Relaxed surfaces of PtIrGaSnS2 (P21)

Miller indices refer to the conventional cell with roughly a = 6.2 Å, b = 6.2 Å, c = 6.3 Å, beta = 115.5°. A slab's termination, or an adsorbate's site, needn't be the most stable one. Unless it was free, the lattice is the bulk crystal's, which may come from another functional.

A (100) slab (4 Ga, 4 Ir, 4 Pt, 8 S and 4 Sn atoms), relaxed in r2SCAN:
24
Lattice="6.2023 0 0 0 6.339 0 0 0 23.6855" pbc="T T F"
S 3.95 2.337 7.225
S 5.572 5.541 7.287
Ir 6.094 1.532 7.787
Pt 3.261 4.508 7.916
Ga 0.88 3.785 8.026
Sn 2.272 0.636 8.078
Sn 5.349 0.422 9.941
Ga 3.871 3.637 10.188
Pt 6.188 2.825 10.414
Ir 3.018 5.918 10.471
S 2.357 1.954 10.97
S 0.774 5.165 10.98
S 5.458 2.89 12.715
S 3.876 6.018 12.706
Ir 6.119 5.265 13.214
Pt 3.087 2.019 13.272
Ga 0.77 1.207 13.498
Sn 2.247 4.422 13.745
Sn 5.373 4.208 15.607
Ga 3.981 1.059 15.659
Pt 0.16 0.336 15.769
Ir 2.993 3.312 15.899
S 2.471 5.642 16.398
S 0.849 2.507 16.46
